Relaxed structures from a DFT study of gaseous MoO2Cl(OiPr); name: chloro(isopropoxo)dioxomolybdenum

They can include metastable forms and fragments. An ion may have rearranged or come apart. Learned potentials proposed many of the starting structures.

The neutral form of MoO2Cl(OiPr) (3 C, 1 Cl, 7 H, 1 Mo and 3 O atoms, singlet), relaxed in ωB97X-D3(BJ):
15
pbc="F F F"
Mo -1.388 -0.577 1.599
O -1.131 -1.321 3.067
O -1.713 -1.755 0.461
Cl -3.156 0.832 1.732
C -0.241 0.988 -1.188
C 0.778 0.562 -0.141
C 1.539 -0.701 -0.51
O 0.121 0.36 1.131
H -0.802 1.872 -0.849
H -0.951 0.17 -1.395
H 0.267 1.241 -2.131
H 1.487 1.385 0.047
H 2.11 -0.541 -1.437
H 0.84 -1.537 -0.675
H 2.241 -0.978 0.29

The cation of MoO2Cl(OiPr) (3 C, 1 Cl, 7 H, 1 Mo and 3 O atoms, charge +1, doublet), relaxed in ωB97X-D3(BJ):
15
pbc="F F F"
Mo -1.673 -0.779 1.333
O -0.763 -1.359 2.58
O -1.692 -1.955 0.172
Cl -3.714 -0.231 1.981
C 0.113 0.739 -1.719
C 0.523 0.796 -0.084
C 1.51 -0.29 0.253
O -0.674 0.743 0.512
H -0.596 1.549 -1.924
H -0.309 -0.261 -1.885
H 1.086 0.888 -2.206
H 0.898 1.841 -0.057
H 2.447 -0.143 -0.302
H 1.112 -1.291 0.015
H 1.733 -0.248 1.332

The anion of MoO2Cl(OiPr) (3 C, 1 Cl, 7 H, 1 Mo and 3 O atoms, charge -1, doublet), relaxed in ωB97X-D3(BJ):
15
pbc="F F F"
Mo -1.424 -0.737 1.475
O -0.516 -1.922 2.305
O -2.336 -1.279 0.132
Cl -2.661 0.675 2.935
C -0.127 0.895 -1.477
C 0.62 0.684 -0.159
C 1.438 -0.61 -0.175
O -0.28 0.739 0.925
H -0.671 1.853 -1.453
H -0.865 0.089 -1.62
H 0.567 0.904 -2.336
H 1.328 1.528 -0.022
H 2.224 -0.565 -0.948
H 0.793 -1.479 -0.388
H 1.908 -0.777 0.806
